Relaxed structures: P63/mmc Re(0001) on R-3 CaSnO3(0001)

4 cells of Re(0001) on 1 of CaSnO3(0001), with [1-210] along [1-210]; the film is strained by +0.0% and +0.0% in the plane and +0.0% along its normal. The learned potential PET-MAD placed the film on the substrate, for up to three pairs of terminations. DFT then relaxed up to 6 Å on each side of the interface, with the rest of the substrate held and the rest of the film rigid, and the same atoms of each slab alone.

The interface (Ca8O24Re24Sn8), relaxed in r2SCAN+rVV10:
64
Lattice="5.5036 0 0 -2.7518 4.7662 0 0 0 44.8" pbc="T T F"
Ca -2.751 4.766 6.518
O 3.435 0.041 7.186
O 1.07 1.768 7.188
O 3.75 2.955 7.188
Sn 0.001 3.176 8.21
Sn 2.752 1.588 8.424
O -0.977 1.83 9.494
O 1.655 3.001 9.496
O -0.673 4.697 9.497
Ca -2.75 4.765 10.445
Ca 0 3.178 11.323
O 3.876 0.171 12.26
O 0.962 1.324 12.26
O 3.418 3.271 12.26
Sn 2.752 1.589 13.233
Sn 0 0 13.614
O 1.79 0.264 14.587
O 4.38 1.418 14.587
O 2.086 3.084 14.587
Ca 0 3.178 15.524
Ca 2.752 1.589 16.407
O 0.666 1.683 17.345
O -1.628 3.348 17.345
O 0.962 4.502 17.345
Sn 0 0 18.318
Sn 0 3.178 18.698
O -0.666 1.495 19.672
O 1.79 3.442 19.672
O -1.124 4.596 19.672
Ca 2.752 1.589 20.639
Ca 0 0 21.418
O 3.531 0.076 22.532
O 1.054 1.67 22.534
O 3.669 3.021 22.536
Sn 0 3.176 23.576
Sn 2.753 1.587 23.801
O -1.089 1.978 24.868
O 1.58 2.826 24.876
O -0.489 4.718 24.87
Ca -2.749 4.762 24.882
Re 2.697 0.01 27.317
Re -1.356 2.361 27.321
Re 1.397 2.428 27.303
Re 5.492 0.012 27.551
Re 2.75 1.597 29.43
Re 0.002 1.631 29.486
Re -1.358 3.967 29.483
Re 1.345 3.967 29.485
Re 0.002 0.004 31.77
Re 2.754 0.011 31.779
Re 1.382 2.385 31.779
Re 4.124 2.386 31.778
Re 0.001 1.595 33.929
Re 2.753 1.595 33.929
Re -1.375 3.978 33.929
Re 1.377 3.978 33.929
Re 0 0.006 36.19
Re 2.752 0.006 36.19
Re -1.376 2.389 36.19
Re 1.376 2.389 36.19
Re 0 1.595 38.307
Re 2.752 1.595 38.307
Re -1.376 3.978 38.307
Re 1.376 3.978 38.307

The strained slab of P63/mmc Re(0001) alone (Re24), relaxed in r2SCAN+rVV10:
24
Lattice="5.5036 0 0 -2.7518 4.7662 0 0 0 24" pbc="T T F"
Re -0.01 0.017 6.555
Re 2.742 0.017 6.555
Re -1.386 2.4 6.555
Re 1.366 2.401 6.555
Re -0.009 1.605 8.639
Re 2.743 1.605 8.639
Re -1.385 3.988 8.639
Re 1.367 3.988 8.639
Re 0.002 0.01 10.949
Re 2.754 0.01 10.949
Re -1.374 2.393 10.949
Re 1.377 2.393 10.949
Re 0.002 1.598 13.107
Re 2.754 1.598 13.107
Re -1.374 3.982 13.107
Re 1.378 3.982 13.107
Re 0.002 0.01 15.368
Re 2.753 0.01 15.368
Re -1.374 2.393 15.368
Re 1.378 2.393 15.368
Re 0.001 1.599 17.485
Re 2.753 1.599 17.485
Re -1.375 3.982 17.485
Re 1.377 3.982 17.485
